Relaxed structures: P-3m1 CaZn2P2(10-11) on Fm-3m KBr(110)

2 cells of CaZn2P2(10-11) on 2 of KBr(110), with [1-210] along [1-1-2]; the film is strained by +4.1% and −4.7% in the plane and +0.4% along its normal. The learned potential PET-MAD placed the film on the substrate, for up to three pairs of terminations. DFT then relaxed up to 6 Å on each side of the interface, with the rest of the substrate held and the rest of the film rigid, and the same atoms of each slab alone.

The interface (16 Br, 16 Ca, 16 K, 32 P and 32 Zn atoms), relaxed in r2SCAN+rVV10:
112
Lattice="4.6282 6.5452 0 -4.6282 6.5452 0 0 0 56" pbc="T T F"
Br -2.302 6.542 7.242
Br 2.326 6.542 7.242
K 2.308 3.267 7.305
K 2.308 9.812 7.305
Br -0.002 3.275 9.512
K -4.623 6.546 9.477
K 0.005 6.546 9.477
Br -0.003 9.82 9.512
K -2.314 3.273 11.839
K 2.314 3.273 11.839
Br -2.314 6.545 11.839
Br 2.314 6.545 11.839
K 0 0 14.153
Br 0 3.273 14.153
K 0 6.545 14.153
Br 0 9.818 14.153
K -2.314 3.273 16.467
K 2.314 3.273 16.467
Br -2.314 6.545 16.467
Br 2.314 6.545 16.467
K 0 0 18.781
Br 0 3.273 18.781
K 0 6.545 18.781
Br 0 9.818 18.781
K -2.275 3.284 21.072
K 2.267 3.295 21.14
Br -2.252 6.574 21.078
Br 2.229 6.553 21.128
K -4.606 6.564 23.18
Br 0.059 9.919 23.241
Br -0.081 3.226 23.441
K -0.082 6.642 23.537
Zn 0.081 10.234 25.864
Zn -2.345 7.097 26.293
P 0.237 12.624 26.331
Ca -0.199 2.63 26.388
P -2.037 9.411 26.421
P -0.633 5.592 26.774
Ca 2.151 5.775 26.784
P 1.708 8.758 26.772
Zn -2.614 4.489 27.597
Zn -0.275 7.87 27.684
Zn 0.003 12.954 28.747
Zn -2.311 9.656 28.792
P 0.244 2.188 29.468
P 2.579 5.45 29.523
Ca -0.229 5.162 29.726
Ca 2.101 8.45 29.72
P -3.024 4.881 29.939
P -0.692 8.144 30.008
Zn -2.78 7.209 30.671
Zn -0.436 10.459 30.691
Zn -0.072 2.441 31.877
Zn 2.242 5.713 31.877
P 0.183 4.791 32.596
P 2.497 8.064 32.596
Ca -2.606 4.497 32.826
Ca -0.292 7.77 32.826
P -3.08 7.474 33.059
P -0.766 10.746 33.059
Zn 1.799 3.28 33.777
Zn 4.113 6.553 33.777
Zn -0.111 5.092 34.979
Zn 2.203 8.365 34.979
P -2.171 4.17 35.697
P 0.143 7.442 35.697
Ca -2.646 7.148 35.928
Ca -0.332 10.421 35.928
P 1.508 3.58 36.16
P 3.822 6.853 36.16
Zn -0.555 2.659 36.879
Zn 1.76 5.932 36.879
Zn -2.465 4.471 38.081
Zn -0.151 7.744 38.081
P -2.21 6.822 38.8
P 0.104 10.094 38.8
Ca 1.943 3.255 39.03
Ca 4.257 6.527 39.03
P -0.845 2.959 39.262
P 1.469 6.232 39.262
Zn -0.594 5.311 39.981
Zn 1.72 8.583 39.981
Zn -2.504 7.123 41.183
Zn -0.19 10.395 41.183
P -2.25 9.473 41.901
P 0.064 12.746 41.901
Ca -0.41 2.634 42.132
Ca 1.904 5.907 42.132
P -0.885 5.611 42.364
P 1.429 8.883 42.364
Zn -2.948 4.69 43.083
Zn -0.634 7.963 43.083
Zn 2.084 3.229 44.285
Zn 4.399 6.502 44.285
P 0.009 2.275 44.96
P 2.323 5.548 44.96
Ca -0.478 5.24 45.218
Ca 1.836 8.512 45.218
P -3.275 4.958 45.466
P -0.961 8.23 45.466
Zn -3.032 7.309 46.206
Zn -0.718 10.581 46.206
Zn -0.446 2.609 47.271
Zn 1.868 5.882 47.271
P -0.098 4.891 48.144
P 2.216 8.164 48.144
Ca -2.844 4.596 48.314
Ca -0.53 7.869 48.314
P -3.292 7.575 48.617
P -0.978 10.848 48.617
Zn 1.556 3.381 48.774
Zn 3.87 6.654 48.774

The strained slab of P-3m1 CaZn2P2(10-11) alone (16 Ca, 32 P and 32 Zn atoms), relaxed in r2SCAN+rVV10:
80
Lattice="4.6282 6.5452 0 -4.6282 6.5452 0 0 0 35.84" pbc="T T F"
Zn -2.285 7.038 6.624
Zn 0.029 10.312 6.624
P -2.069 9.39 6.774
P 0.245 12.663 6.773
Ca -0.185 2.528 7.083
Ca 2.129 5.801 7.083
P -0.625 5.53 7.241
P 1.689 8.803 7.241
Zn -2.579 4.519 8.117
Zn -0.266 7.793 8.116
Zn -2.316 9.66 9.185
Zn -0.002 12.932 9.185
P 0.247 2.177 9.931
P 2.561 5.45 9.931
Ca -0.229 5.166 10.178
Ca 2.084 8.438 10.178
P -3.033 4.878 10.425
P -0.718 8.151 10.425
Zn -2.782 7.195 11.124
Zn -0.468 10.467 11.124
Zn -0.088 2.433 12.318
Zn 2.226 5.706 12.318
P 0.167 4.784 13.037
P 2.481 8.056 13.037
Ca -2.622 4.49 13.267
Ca -0.308 7.762 13.267
P -3.096 7.466 13.5
P -0.782 10.739 13.5
Zn 1.783 3.273 14.218
Zn 4.097 6.545 14.218
Zn -0.127 5.085 15.42
Zn 2.187 8.357 15.42
P -2.187 4.162 16.139
P 0.127 7.435 16.139
Ca -2.662 7.141 16.369
Ca -0.348 10.414 16.369
P 1.492 3.573 16.602
P 3.806 6.845 16.602
Zn -0.571 2.652 17.32
Zn 1.743 5.924 17.32
Zn -2.481 4.464 18.522
Zn -0.167 7.736 18.522
P -2.227 6.814 19.241
P 0.088 10.087 19.241
Ca 1.927 3.247 19.471
Ca 4.241 6.52 19.471
P -0.861 2.952 19.704
P 1.453 6.224 19.704
Zn -0.61 5.303 20.422
Zn 1.704 8.576 20.422
Zn -2.52 7.115 21.624
Zn -0.206 10.388 21.624
P -2.266 9.466 22.343
P 0.048 12.738 22.343
Ca -0.426 2.627 22.573
Ca 1.888 5.899 22.573
P -0.901 5.603 22.806
P 1.413 8.876 22.806
Zn -2.964 4.682 23.524
Zn -0.65 7.955 23.524
Zn 2.068 3.222 24.726
Zn 4.382 6.494 24.726
P -0.007 2.268 25.401
P 2.307 5.541 25.401
Ca -0.494 5.232 25.659
Ca 1.82 8.505 25.659
P -3.291 4.95 25.907
P -0.977 8.223 25.907
Zn -3.048 7.301 26.647
Zn -0.734 10.574 26.647
Zn -0.462 2.602 27.713
Zn 1.852 5.874 27.713
P -0.114 4.884 28.585
P 2.2 8.157 28.585
Ca -2.86 4.589 28.755
Ca -0.546 7.861 28.755
P -3.308 7.568 29.059
P -0.994 10.84 29.059
Zn 1.54 3.373 29.215
Zn 3.854 6.646 29.215
